Relaxed point defects in CoNiBe2 (Fm-3m)

Each is one defect in a periodic cell, named by the atoms that it adds and removes. Nearby atoms may have rearranged, and its site needn't be the most stable one. Unless it was free, the lattice is the bulk crystal's, which may come from another functional.

One interstitial H atom (Be8Co4HNi4), relaxed in r2SCAN with the lattice free:
17
Lattice="-0.0051 0 -5.1428 5.1377 -0.0001 -5.1377 -0.0051 -5.2528 -5.1428" pbc="T T T"
Ni 5.097 -5.221 -12.821
Be 3.808 -3.892 -11.541
Ni 2.519 -5.221 -10.262
Co 5.119 -5.221 -10.278
Co 2.554 -2.594 -10.226
Ni 5.07 -2.594 -10.229
Be 3.811 -3.957 -8.97
Be 1.239 -3.892 -8.972
Be 3.811 -1.232 -8.97
Co 2.503 -5.221 -7.662
Ni 2.551 -2.594 -7.71
Co 5.067 -2.594 -7.713
H 1.242 -5.221 -6.401
Be 1.242 -3.707 -6.401
Be 1.242 -1.482 -6.401
Be 3.813 -1.297 -6.398
Be 1.245 -1.297 -3.83
